Relaxed surfaces of Zr3Ge2 (P4/mbm)

Miller indices refer to the conventional cell with roughly a = 7.2 Å, c = 3.7 Å. A slab's termination, or an adsorbate's site, needn't be the most stable one. Unless it was free, the lattice is the bulk crystal's, which may come from another functional.

A (211) slab with Ge2Zr2 beyond the crystal's formula (20 Ge and 29 Zr atoms), relaxed in r2SCAN:
49
Lattice="8.1275 0 0 -3.4549 9.8101 0 0 0 25.6141" pbc="T T F"
Ge 5.503 6.812 7.54
Ge 2.303 4.307 7.578
Zr -3.214 9.529 7.691
Zr -0.448 5.057 8.011
Zr -0.309 8.334 8.006
Ge 2.13 9.702 7.97
Zr 3.43 1.665 8.078
Ge 0.709 2.427 8.169
Zr 2.741 6.918 8.431
Zr 4.621 4.564 9.099
Zr 6.645 2.009 9.81
Ge 0.562 6.623 10.077
Ge 3.732 9.004 10.103
Zr 1.484 0.712 10.346
Zr -2.226 7.283 10.345
Zr 1.683 3.993 10.426
Ge 3.86 2.286 10.641
Ge -1.117 4.645 10.663
Zr 0.99 9.267 10.754
Zr 2.934 6.751 11.628
Zr 4.899 4.285 12.408
Ge 5.515 1.479 12.488
Ge -1.155 8.858 12.477
Zr -0.255 2.984 12.807
Zr 4.201 9.552 12.755
Zr -0.039 6.226 12.859
Ge 2.102 4.489 13.126
Ge 5.318 6.919 13.137
Zr 2.718 1.683 13.206
Zr 1.229 9.026 13.986
Zr 3.172 6.51 14.86
Ge 0.608 1.323 14.951
Ge 3.758 3.682 14.973
Zr 5.934 1.975 15.188
Zr 6.134 5.255 15.268
Zr -1.739 8.494 15.269
Ge 0.431 6.773 15.511
Ge 3.601 9.154 15.538
Zr 0.973 3.959 15.804
Zr 2.997 1.404 16.515
Zr 1.422 8.859 17.183
Ge -1.219 3.54 17.445
Zr 4.188 4.303 17.536
Zr -0.062 0.911 17.603
Ge 2.033 6.075 17.645
Zr 4.472 7.444 17.609
Zr -0.751 6.248 17.923
Ge 5.314 1.66 18.036
Ge -1.34 8.965 18.074

A (211) slab with Ge4Zr beyond the crystal's formula (42 Ge and 58 Zr atoms), relaxed in r2SCAN:
100
Lattice="10.4007 0 0 -5.0012 15.3319 0 0 0 27.2224" pbc="T T F"
Ge 0.494 0.165 8.111
Ge 7.306 7.001 8.333
Ge 3.35 3.182 8.382
Ge 5.992 10.851 8.361
Ge -0.398 14.657 8.354
Zr -0.343 6.656 8.489
Zr 2.34 14.322 8.494
Ge 8.488 1.546 8.721
Zr 7.978 4.307 8.776
Zr 4.943 5.524 8.789
Ge 0.746 9.225 8.763
Zr 0.269 11.982 8.789
Zr -2.837 13.247 8.765
Zr 0.486 2.96 8.856
Ge 2.065 5.308 8.942
Zr 3.125 10.657 8.882
Ge 4.722 12.982 9.03
Zr 5.659 1.895 9.212
Zr -2.083 9.564 9.222
Zr 2.684 0.88 9.82
Zr 5.479 8.593 9.904
Zr 2.395 7.518 10.6
Zr 5.07 15.161 10.821
Ge 7.262 0.259 10.923
Ge 6.088 4.049 10.857
Ge -0.442 7.941 10.902
Ge -1.649 11.731 10.855
Zr 0.206 5.15 11.145
Zr 7.62 6.462 11.135
Zr 3.221 3.854 11.189
Zr 5.896 11.557 11.23
Zr 2.873 12.817 11.165
Zr -0.086 14.134 11.153
Ge 4.762 6.293 11.44
Ge 3.57 10.058 11.449
Ge 0.873 2.386 11.453
Ge -2.935 13.956 11.486
Zr 8.428 2.762 11.552
Zr 0.701 10.446 11.554
Zr 5.414 1.771 12.421
Zr -2.318 9.444 12.413
Zr 2.405 0.74 13.217
Zr 5.115 8.41 13.197
Ge 8.746 4.924 13.273
Ge 2.263 8.76 13.29
Ge 1.031 12.595 13.29
Ge 9.957 1.106 13.354
Zr 5.893 4.76 13.635
Zr 2.88 6.026 13.559
Zr -0.09 7.319 13.561
Zr 2.605 14.975 13.588
Zr -1.813 12.416 13.662
Zr 5.618 13.709 13.664
Ge 3.542 3.297 13.868
Ge 7.467 7.141 13.932
Ge 6.235 10.975 13.932
Ge -0.248 14.811 13.949
Zr 0.693 3.664 14.005
Zr 3.383 11.325 14.025
Zr 8.085 2.632 14.802
Zr 0.415 10.291 14.809
Zr 5.071 1.641 15.67
Ge 1.032 5.779 15.737
Zr -2.604 9.289 15.668
Ge 2.225 2.017 15.769
Ge 4.928 9.677 15.774
Ge 3.736 13.442 15.783
Zr -0.123 0.549 16.034
Zr 2.602 8.178 15.993
Zr -1.816 5.601 16.069
Zr 5.625 6.919 16.058
Zr 0.878 13.273 16.087
Zr -2.109 14.585 16.078
Ge 6.237 4.144 16.299
Ge -1.461 11.794 16.321
Ge 7.411 0.354 16.365
Zr 3.428 4.574 16.402
Ge -0.254 8.004 16.368
Zr 6.102 12.217 16.622
Zr 3.019 11.142 17.319
Zr 0.414 3.524 17.403
Zr 7.84 2.508 18.011
Zr 0.18 10.172 18
Ge 3.775 6.753 18.193
Zr 5.373 9.078 18.341
Ge -3.968 14.428 18.28
Zr 5.521 0.096 18.446
Zr 2.613 1.443 18.367
Zr -2.172 7.754 18.434
Zr 3.555 14.212 18.433
Ge 5.011 2.858 18.501
Zr 0.934 6.489 18.457
Ge -2.649 10.51 18.46
Zr 6.157 5.413 18.729
Zr -1.56 13.08 18.733
Ge -0.252 1.222 18.841
Ge -1.505 5.079 18.869
Ge 2.506 8.884 18.861
Ge 1.192 12.735 18.889
Ge 2.604 4.238 19.111

A (211) slab with Ge4Zr2 beyond the crystal's formula (22 Ge and 29 Zr atoms), relaxed in r2SCAN:
51
Lattice="8.1275 0 0 -3.4549 9.8101 0 0 0 27.2224" pbc="T T F"
Ge 7.795 0.449 8.1
Ge -0.903 4.569 8.346
Ge 4.001 2.102 8.37
Zr -1.488 7.258 8.487
Zr 1.238 2.758 8.745
Ge 3.847 7.49 8.719
Zr 1.401 6.101 8.76
Zr 1.736 9.285 8.846
Ge 2.441 0.152 8.999
Zr 4.465 4.712 9.211
Zr 6.386 2.243 9.818
Ge 2.278 4.385 10.834
Zr -3.187 9.557 10.801
Ge 5.468 6.766 10.918
Zr -0.504 5.044 11.139
Zr 3.401 1.737 11.195
Zr -0.249 8.282 11.156
Ge 5.582 0.027 11.452
Ge 0.61 2.412 11.462
Zr 2.719 7.018 11.55
Zr 4.656 4.509 12.407
Zr 6.627 2.024 13.205
Ge 0.582 6.608 13.282
Ge 3.775 9.025 13.347
Zr 1.473 0.73 13.611
Zr 1.682 3.98 13.634
Zr -2.192 7.29 13.589
Ge 3.843 2.245 13.876
Ge -1.092 4.662 13.941
Zr 0.991 9.245 14.017
Zr 2.962 6.761 14.816
Zr 4.898 4.252 15.673
Ge 5.49 1.432 15.77
Ge -1.12 8.857 15.761
Zr 4.217 9.533 16.027
Zr -0.261 2.988 16.067
Zr -0.006 6.226 16.084
Ge 2.149 4.504 16.304
Zr 2.677 1.712 16.422
Ge 5.34 6.885 16.389
Zr 1.231 9.027 17.405
Zr 3.153 6.557 18.012
Ge 0.504 1.308 18.224
Zr 5.882 1.985 18.376
Ge 3.771 3.78 18.503
Zr 6.217 5.168 18.462
Zr -1.748 8.512 18.477
Zr 0.978 4.012 18.735
Ge 0.393 6.701 18.877
Ge 3.616 9.168 18.853
Ge 3.278 1.01 19.123

A (211) slab with Ge2Zr beyond the crystal's formula (18 Ge and 25 Zr atoms), relaxed in r2SCAN:
43
Lattice="8.1275 0 0 -3.4549 9.8101 0 0 0 26.3862" pbc="T T F"
Zr 1.073 9.21 7.879
Ge 2.51 7.33 8.889
Ge 5.499 1.578 9.085
Ge -1.245 8.889 9.095
Zr 4.893 4.263 9.268
Zr -0.323 3.09 9.597
Ge 2.109 4.416 9.601
Zr 4.118 9.505 9.592
Zr 0.012 6.285 9.651
Ge 5.393 6.895 9.812
Zr 2.762 1.649 10.048
Zr 1.165 9.071 10.821
Zr 3.202 6.52 11.534
Ge 0.543 1.337 11.638
Ge 3.742 3.726 11.723
Zr 5.902 2.009 11.929
Zr 6.161 5.214 11.952
Zr -1.81 8.501 11.971
Zr 0.996 3.979 12.348
Ge 0.38 6.782 12.277
Ge 3.565 9.179 12.306
Zr 2.945 1.46 13.193
Zr 1.439 8.75 14.038
Ge -1.13 3.55 14.08
Ge 2.056 5.947 14.109
Zr 4.245 4.228 14.415
Zr 4.402 7.515 14.435
Zr -0.012 0.91 14.457
Ge 5.347 1.582 14.748
Ge -1.307 9.004 14.664
Zr -0.766 6.209 14.852
Zr 1.27 3.658 15.566
Zr 3.128 1.27 16.338
Ge 5.17 5.835 16.574
Zr 2.423 6.444 16.735
Zr 6.445 3.225 16.794
Ge 0.326 8.313 16.785
Zr 2.758 9.639 16.789
Zr -2.457 8.467 17.118
Ge 0.391 1.341 17.301
Ge 3.68 3.84 17.291
Ge -0.074 5.4 17.497
Zr 1.362 3.519 18.507

A (211) slab (40 Ge and 60 Zr atoms), relaxed in r2SCAN:
100
Lattice="10.4007 0 0 -5.0012 15.3319 0 0 0 27.2224" pbc="T T F"
Zr 0.276 0.081 7.773
Ge 7.307 7.013 8.341
Ge -0.416 14.686 8.33
Ge 3.315 3.173 8.369
Ge 6.004 10.834 8.364
Zr -0.337 6.653 8.501
Zr 2.33 14.304 8.51
Ge 8.497 1.555 8.688
Zr 7.933 4.329 8.77
Zr 4.949 5.518 8.794
Ge 0.751 9.229 8.773
Zr 0.278 11.983 8.817
Zr -2.776 13.191 8.802
Zr 0.458 3.025 8.915
Zr 3.134 10.689 8.887
Ge 4.759 13.038 8.895
Ge 2.085 5.334 8.952
Zr 5.644 1.9 9.217
Zr -2.074 9.562 9.234
Zr 2.61 0.865 9.757
Zr 5.479 8.585 9.914
Zr 2.395 7.53 10.62
Zr 5.087 15.185 10.724
Ge 7.263 0.261 10.913
Ge 6.08 4.052 10.864
Ge -0.439 7.94 10.91
Ge -1.643 11.713 10.883
Zr 7.617 6.462 11.141
Zr 2.88 12.81 11.149
Zr -0.096 14.134 11.14
Zr 3.221 3.856 11.202
Zr 0.216 5.161 11.162
Zr 5.897 11.552 11.219
Ge 4.758 6.293 11.447
Ge 3.574 10.061 11.444
Ge 0.873 2.392 11.482
Ge -2.943 13.952 11.482
Zr 8.418 2.768 11.554
Zr 0.709 10.442 11.562
Zr 5.428 1.781 12.439
Zr -2.316 9.437 12.421
Zr 2.408 0.734 13.207
Zr 5.115 8.409 13.203
Ge 9.954 1.105 13.338
Ge 8.743 4.926 13.279
Ge 2.265 8.759 13.298
Ge 1.035 12.602 13.281
Zr 5.894 4.758 13.641
Zr 2.883 6.026 13.575
Zr -0.089 7.314 13.563
Zr 5.615 13.709 13.648
Zr 2.604 14.977 13.582
Zr -1.814 12.421 13.659
Ge 3.545 3.298 13.885
Ge 7.463 7.133 13.942
Ge 6.233 10.976 13.924
Ge -0.245 14.809 13.943
Zr 0.691 3.669 14.015
Zr 3.383 11.326 14.019
Zr 8.071 2.622 14.784
Zr 0.413 10.298 14.802
Zr 5.081 1.635 15.669
Ge 2.225 2.011 15.741
Ge 1.04 5.783 15.74
Zr -2.611 9.294 15.66
Ge 4.923 9.674 15.778
Ge 3.74 13.442 15.775
Zr -0.123 0.547 16.021
Zr 2.601 8.183 16.003
Zr -1.807 5.601 16.082
Zr 5.618 6.925 16.074
Zr 0.881 13.273 16.081
Zr -2.119 14.574 16.06
Ge 6.236 4.142 16.309
Ge -0.26 8.022 16.339
Ge -1.464 11.795 16.313
Ge 7.419 0.351 16.358
Zr 3.411 4.55 16.498
Zr 6.103 12.205 16.602
Zr 3.019 11.15 17.309
Zr 0.488 3.538 17.466
Zr 7.855 2.504 18.005
Zr 0.171 10.173 17.988
Zr 2.64 1.378 18.307
Ge 3.739 6.698 18.327
Zr 5.364 9.047 18.335
Ge -3.988 14.401 18.271
Zr 0.873 6.544 18.421
Zr -2.181 7.752 18.405
Ge -2.654 10.506 18.449
Zr 3.549 14.217 18.428
Zr 5.565 0.074 18.453
Ge 5.002 2.848 18.535
Zr 6.168 5.431 18.712
Zr -1.566 13.082 18.722
Ge -0.217 1.23 18.854
Ge -1.487 5.049 18.892
Ge 2.494 8.901 18.859
Ge 1.191 12.722 18.881
Zr 2.822 4.322 19.449

A (211) slab with Ge2 beyond the crystal's formula (42 Ge and 60 Zr atoms), relaxed in r2SCAN:
102
Lattice="10.4007 0 0 -5.0012 15.3319 0 0 0 27.2224" pbc="T T F"
Zr 0.272 0.087 7.763
Ge 3.186 7.825 8.117
Ge 7.309 7.013 8.35
Ge -0.411 14.693 8.317
Ge 3.324 3.19 8.357
Ge 6.069 10.839 8.377
Zr -0.365 6.653 8.495
Zr 2.325 14.303 8.5
Ge 8.498 1.553 8.69
Ge 0.788 9.222 8.723
Zr 7.941 4.336 8.754
Zr 4.899 5.578 8.757
Zr 0.303 11.99 8.799
Zr -2.756 13.193 8.781
Zr 0.455 3.021 8.913
Zr 3.188 10.638 8.853
Ge 4.765 13.031 8.864
Ge 2.05 5.345 8.999
Zr 5.647 1.891 9.213
Zr -2.026 9.554 9.212
Zr 2.614 0.882 9.748
Zr 5.387 8.552 9.825
Zr 5.093 15.183 10.71
Ge 6.071 4.062 10.84
Zr 2.377 7.509 10.823
Ge 7.27 0.258 10.909
Ge -0.431 7.924 10.923
Ge -1.62 11.707 10.861
Zr 7.618 6.465 11.143
Zr 2.894 12.805 11.136
Zr -0.087 14.134 11.127
Zr 3.209 3.886 11.204
Zr 0.205 5.159 11.171
Zr 5.907 11.542 11.18
Ge 0.872 2.395 11.481
Ge 4.77 6.287 11.474
Ge 3.574 10.06 11.452
Ge -2.935 13.951 11.458
Zr 8.406 2.774 11.551
Zr 0.723 10.429 11.561
Zr 5.42 1.783 12.421
Zr -2.293 9.433 12.412
Zr 2.411 0.738 13.195
Zr 5.109 8.408 13.211
Ge 9.954 1.107 13.334
Ge 8.736 4.924 13.287
Ge 1.039 12.595 13.273
Ge 2.259 8.771 13.362
Zr 5.897 4.753 13.638
Zr 2.904 6.034 13.633
Zr -0.095 7.306 13.59
Zr -1.808 12.429 13.633
Zr 5.594 13.701 13.589
Zr 2.6 14.982 13.584
Ge 3.545 3.296 13.889
Ge 7.459 7.14 13.949
Ge 6.238 10.964 13.861
Ge -0.238 14.811 13.936
Zr 0.688 3.665 14.027
Zr 3.389 11.327 14.012
Zr 8.079 2.62 14.801
Zr 0.39 10.302 14.81
Zr 5.093 1.629 15.671
Ge 2.227 2.008 15.741
Zr -2.626 9.306 15.662
Ge 3.728 13.448 15.749
Ge 1.032 5.785 15.764
Ge 4.924 9.675 15.77
Zr -0.11 0.518 16.018
Zr 2.591 8.193 16.043
Zr -1.816 5.601 16.095
Zr 5.603 6.93 16.086
Zr 0.88 13.27 16.08
Zr -2.108 14.576 16.052
Ge 6.229 4.146 16.313
Ge -1.472 11.811 16.299
Ge 7.428 0.341 16.382
Ge -0.283 8.029 16.362
Zr 6.12 12.226 16.399
Zr 3.404 4.552 16.512
Zr 3.11 11.183 17.397
Zr 0.484 3.521 17.474
Zr 7.852 2.512 18.009
Zr 0.123 10.181 18.01
Ge -3.953 14.39 18.224
Zr 2.644 1.382 18.31
Zr 0.853 6.542 18.441
Ge 3.733 6.704 18.359
Zr -2.206 7.745 18.424
Zr 5.31 9.097 18.37
Zr 5.558 0.068 18.468
Ge 5.001 2.85 18.532
Ge -2.691 10.514 18.5
Zr 3.598 14.157 18.465
Zr 6.173 5.433 18.722
Zr -1.538 13.082 18.728
Ge 2.429 8.896 18.846
Ge -0.226 1.214 18.866
Ge -1.492 5.042 18.905
Ge 1.188 12.722 18.873
Ge 5.311 11.91 19.105
Zr 2.826 4.317 19.459

A (211) slab with Zr beyond the crystal's formula (38 Ge and 58 Zr atoms), relaxed in r2SCAN:
96
Lattice="10.4007 0 0 -5.0012 15.3319 0 0 0 25.6141" pbc="T T F"
Ge 7.293 0.257 7.535
Ge -0.381 7.886 7.548
Ge -1.696 11.741 7.591
Zr 2.404 7.549 7.681
Zr 5.066 15.205 7.706
Ge 0.774 2.44 7.99
Zr 0.284 5.181 8.018
Zr 7.629 6.473 8.02
Ge 3.444 10.131 7.954
Zr 2.966 12.883 8.008
Zr -0.09 14.108 8.03
Zr 3.14 3.906 8.106
Zr 5.835 11.567 8.08
Ge 4.788 6.149 8.154
Ge -2.941 13.872 8.187
Zr 0.619 10.458 8.429
Zr 8.373 2.725 8.479
Zr -2.242 9.455 9.095
Zr 5.503 1.759 9.163
Zr 2.411 0.74 9.833
Zr 5.08 8.413 9.794
Ge 9.978 1.144 10.128
Ge 8.763 4.939 10.05
Ge 2.254 8.827 10.095
Ge 1.063 12.609 10.078
Zr 2.88 6.034 10.346
Zr -0.093 7.347 10.339
Zr 5.926 4.743 10.356
Zr -1.792 12.42 10.431
Zr 5.586 13.699 10.358
Zr 2.613 15.027 10.352
Ge 3.592 3.264 10.643
Ge 6.275 10.938 10.64
Ge 7.453 7.185 10.662
Ge -0.245 14.837 10.693
Zr 0.724 3.647 10.76
Zr 3.412 11.324 10.754
Zr 8.102 2.655 11.619
Zr 0.395 10.327 11.624
Zr 5.118 1.627 12.412
Zr -2.589 9.293 12.403
Ge 2.268 1.967 12.517
Ge 1.033 5.811 12.473
Ge 4.96 9.639 12.478
Ge 3.74 13.477 12.482
Zr 2.607 8.197 12.743
Zr -0.082 0.527 12.782
Zr -1.821 5.638 12.833
Zr 5.586 6.909 12.773
Zr -2.09 14.587 12.841
Zr 0.89 13.299 12.871
Ge 7.464 0.354 13.141
Ge 6.23 4.197 13.097
Ge -0.244 8.02 13.132
Ge -1.463 11.858 13.136
Zr 3.379 4.537 13.202
Zr 6.086 12.204 13.211
Zr 0.396 3.509 13.995
Zr 3.102 11.17 13.99
Zr 7.774 2.517 14.854
Ge 3.741 6.66 14.921
Zr 0.085 10.173 14.86
Ge 4.905 2.9 14.971
Ge -2.778 10.559 14.974
Ge -3.957 14.312 14.952
Zr 5.289 9.076 15.183
Zr 5.618 0.131 15.268
Zr 2.572 1.422 15.258
Zr 0.883 6.469 15.263
Zr -2.09 7.798 15.256
Zr 3.589 14.149 15.275
Ge -1.48 5.02 15.486
Ge 2.434 8.887 15.537
Ge 1.243 12.67 15.519
Ge -0.265 1.225 15.564
Zr 6.087 5.425 15.781
Zr -1.584 13.084 15.82
Zr 2.995 4.406 16.451
Zr 5.738 12.041 16.519
Zr 0.124 3.44 17.135
Zr 2.878 11.039 17.185
Ge 6.437 7.624 17.428
Ge 3.71 0.015 17.46
Zr 5.358 2.259 17.509
Zr -2.338 9.929 17.534
Zr 8.213 0.983 17.596
Ge 7.724 3.724 17.624
Zr 3.586 7.389 17.584
Zr 0.531 8.614 17.607
Zr -4.133 15.023 17.594
Ge 0.052 11.366 17.66
Zr -1.569 6.292 17.908
Zr 1.092 13.948 17.933
Ge 5.193 9.755 18.023
Ge 1.205 5.908 18.079
Ge 3.877 13.61 18.066

A (211) slab with Zr2 beyond the crystal's formula (40 Ge and 62 Zr atoms), relaxed in r2SCAN:
102
Lattice="8.1275 0 0 1.2176 19.6203 0 0 0 28.8307" pbc="T T F"
Zr 5.799 18.955 7.833
Zr 7.515 16.722 8.535
Ge 5.454 1.594 9.1
Ge 2.03 11.288 9.135
Ge 3.459 18.717 9.137
Ge 6.982 8.835 9.167
Zr 4.87 4.297 9.303
Zr 1.465 14.003 9.306
Ge 6.753 14.241 9.52
Zr 8.779 19.353 9.537
Zr 7.795 3.098 9.635
Ge 2.101 4.423 9.585
Zr 4.224 9.585 9.607
Zr 4.336 12.81 9.595
Zr 4.653 16.127 9.635
Zr 8.095 6.207 9.698
Ge 1.869 16.709 9.726
Ge 5.374 6.967 9.784
Zr 2.749 1.661 10.048
Zr 7.396 11.453 10.028
Zr 1.153 9.079 10.712
Zr 5.893 18.824 10.758
Zr 3.181 6.524 11.441
Zr 7.854 16.322 11.534
Ge 0.548 1.326 11.648
Ge 3.725 3.724 11.723
Ge 5.23 11.139 11.678
Ge 8.413 13.529 11.721
Zr 5.888 1.996 11.946
Zr 2.449 11.796 11.947
Zr 2.713 15.039 11.941
Zr 6.148 5.232 11.952
Zr 6.353 8.516 12.021
Zr 2.903 18.309 11.991
Ge 8.53 6.801 12.265
Ge 3.548 9.162 12.262
Ge 5.072 16.586 12.268
Ge 8.261 18.98 12.282
Zr 0.984 3.968 12.368
Zr 5.664 13.771 12.362
Zr 2.934 1.451 13.218
Zr 7.604 11.271 13.225
Zr 1.448 8.795 14.017
Zr 6.124 18.592 14.002
Ge 6.97 3.561 14.089
Ge 2.059 5.986 14.126
Ge 3.522 13.366 14.085
Ge 6.726 15.78 14.13
Zr 8.091 0.929 14.448
Zr 4.199 4.244 14.383
Zr 4.413 7.496 14.4
Zr 4.624 10.742 14.448
Zr 8.884 14.051 14.383
Zr 9.095 17.297 14.431
Ge 5.32 1.612 14.742
Ge 6.782 9.013 14.701
Ge 1.859 11.427 14.746
Ge 3.321 18.807 14.705
Zr 7.384 6.201 14.829
Zr 3.933 15.998 14.814
Zr 1.228 3.723 15.613
Zr 5.903 13.523 15.606
Zr 3.179 1.205 16.462
Ge 5.246 5.814 16.549
Zr 7.843 11.022 16.469
Ge 8.436 8.208 16.563
Ge 1.833 15.632 16.569
Ge 4.978 17.992 16.565
Zr 2.477 6.484 16.84
Zr 7.155 16.278 16.809
Zr 6.402 3.177 16.885
Zr 2.668 9.755 16.89
Zr 2.932 12.997 16.884
Zr 7.359 19.562 16.878
Ge 0.438 1.449 17.108
Ge 5.095 11.264 17.109
Ge 3.615 3.847 17.183
Ge 8.278 13.655 17.153
Zr 5.654 8.472 17.296
Zr 2.199 18.27 17.39
Zr 7.615 5.97 18.073
Zr 4.227 15.714 18.118
Zr 1.413 3.513 18.783
Zr 6.112 13.34 18.803
Ge 8.133 17.826 19.047
Ge 3.511 8.085 19.105
Zr 5.413 18.587 19.133
Ge 2.061 0.75 19.246
Zr 4.495 2.075 19.196
Zr 0.727 8.666 19.195
Zr 1.044 11.984 19.236
Zr 1.156 15.209 19.223
Zr 4.728 5.44 19.294
Ge 6.755 10.553 19.31
Zr 7.42 0.876 19.528
Zr 3.915 10.79 19.524
Ge 6.836 3.579 19.73
Ge 1.921 6.076 19.694
Ge 3.351 13.505 19.696
Ge 6.526 15.959 19.664
Zr 5.992 8.071 20.296
Zr 7.709 5.839 20.998

A (211) slab with Zr beyond the crystal's formula (20 Ge and 31 Zr atoms), relaxed in r2SCAN:
51
Lattice="8.1275 0 0 -3.4549 9.8101 0 0 0 27.2224" pbc="T T F"
Zr 7.935 0.238 7.772
Ge -0.934 4.54 8.325
Ge 4.032 2.099 8.363
Zr -1.469 7.259 8.51
Ge 3.826 7.506 8.689
Zr 1.272 2.833 8.784
Zr 1.387 6.058 8.787
Ge 2.351 0.17 8.871
Zr 1.644 9.238 8.92
Zr 4.461 4.713 9.218
Zr 6.431 2.181 9.767
Zr -3.227 9.572 10.724
Ge 2.295 4.385 10.868
Ge 5.468 6.773 10.916
Zr -0.5 5.028 11.131
Zr 3.405 1.735 11.189
Zr -0.254 8.294 11.153
Ge 5.575 0.028 11.484
Ge 0.62 2.405 11.468
Zr 2.72 7.015 11.56
Zr 4.654 4.52 12.427
Zr 6.632 2.03 13.2
Ge 0.573 6.604 13.278
Ge 3.779 9.026 13.345
Zr 1.473 0.73 13.611
Zr 1.682 3.979 13.638
Zr -2.192 7.291 13.584
Ge 3.839 2.244 13.878
Ge -1.083 4.666 13.944
Zr 0.985 9.24 14.023
Zr 2.964 6.749 14.795
Ge 5.498 1.432 15.739
Zr 4.897 4.255 15.662
Ge -1.13 8.865 15.754
Zr 4.212 9.535 16.033
Zr -0.255 2.976 16.069
Zr -0.009 6.242 16.091
Ge 2.15 4.497 16.306
Ge 5.322 6.885 16.355
Zr 2.717 1.698 16.499
Zr 1.187 9.088 17.455
Zr 3.157 6.556 18.004
Zr 5.974 2.032 18.303
Ge 0.594 1.29 18.352
Zr 6.23 5.212 18.435
Zr -1.782 8.437 18.439
Ge 3.791 3.763 18.534
Zr 0.959 4.011 18.713
Ge 0.424 6.73 18.897
Ge 3.586 9.171 18.86
Zr 3.138 1.222 19.451

A (211) slab with Zr3 beyond the crystal's formula (38 Ge and 60 Zr atoms), relaxed in r2SCAN:
98
Lattice="8.1275 0 0 1.2176 19.6203 0 0 0 27.2224" pbc="T T F"
Zr 7.934 0.245 7.773
Ge 7.198 4.596 8.34
Ge 3.721 14.316 8.335
Ge 4.021 2.09 8.368
Zr 6.596 7.331 8.501
Zr 3.209 17.066 8.505
Ge 8.497 17.325 8.689
Zr 1.263 2.838 8.792
Zr 1.376 6.156 8.831
Ge 3.82 7.469 8.777
Zr 5.855 12.581 8.842
Zr 6.083 15.819 8.774
Ge 2.35 0.171 8.873
Zr 1.661 9.241 8.921
Zr 6.321 19.044 8.906
Ge 7.122 10.033 8.972
Zr 4.46 4.69 9.23
Zr 1.042 14.588 9.257
Zr 6.436 2.191 9.756
Zr 2.909 12.144 9.982
Zr 4.888 9.563 10.628
Zr 1.455 19.39 10.723
Ge 6.961 14.172 10.847
Ge 2.289 4.394 10.87
Ge 5.452 6.765 10.913
Ge 2.022 16.596 10.925
Zr 7.617 5.04 11.138
Zr 4.172 14.829 11.14
Zr 4.431 18.089 11.138
Zr 3.406 1.737 11.198
Zr 7.868 8.286 11.171
Zr 8.079 11.562 11.162
Ge 5.583 0.029 11.464
Ge 0.619 2.413 11.474
Ge 2.119 9.857 11.468
Ge 5.282 12.198 11.491
Zr 2.71 7.033 11.573
Zr 7.401 16.817 11.557
Zr 4.647 4.514 12.434
Zr 1.209 14.32 12.408
Zr 6.618 2.027 13.196
Zr 3.176 11.843 13.214
Ge 0.571 6.607 13.285
Ge 3.795 9.037 13.315
Ge 5.252 16.411 13.276
Ge 8.45 18.837 13.343
Zr 1.447 0.753 13.643
Zr 1.688 3.979 13.649
Zr 5.93 7.29 13.573
Zr 6.17 10.517 13.58
Zr 6.357 13.786 13.637
Zr 2.478 17.104 13.586
Ge 3.823 2.232 13.908
Ge 7.047 4.662 13.937
Ge 8.513 12.053 13.879
Ge 3.583 14.479 13.947
Zr 0.999 9.243 14.027
Zr 5.659 19.047 14.008
Zr 2.971 6.756 14.789
Zr 7.626 16.57 14.815
Zr 4.908 4.237 15.65
Ge 6.998 8.857 15.748
Zr 1.434 14.073 15.665
Ge 3.553 18.692 15.732
Ge 5.499 1.413 15.754
Ge 2.035 11.241 15.758
Zr 4.212 9.533 16.024
Zr 7.877 2.984 16.051
Zr 8.128 6.23 16.085
Zr 4.404 12.801 16.085
Zr 4.664 16.061 16.082
Zr 8.884 19.328 16.061
Ge 2.166 4.505 16.309
Ge 6.814 14.294 16.298
Ge 5.328 6.876 16.352
Ge 1.874 16.718 16.376
Zr 7.381 11.5 16.499
Zr 2.729 1.706 16.595
Zr 5.926 18.746 17.24
Zr 1.182 9.078 17.467
Zr 3.158 6.58 17.992
Zr 7.793 16.303 17.966
Ge 0.495 1.236 18.25
Zr 5.956 2.028 18.301
Ge 5.268 11.099 18.35
Zr 2.515 11.846 18.316
Ge 3.798 3.801 18.446
Zr 6.242 5.114 18.392
Zr 6.355 8.432 18.43
Zr 2.752 15.071 18.448
Zr 2.98 18.31 18.381
Ge 8.466 13.565 18.533
Zr 1.022 3.939 18.721
Zr 5.627 13.824 18.717
Ge 0.419 6.673 18.882
Ge 3.597 9.18 18.855
Ge 5.114 16.574 18.887
Zr 7.811 11.025 19.449
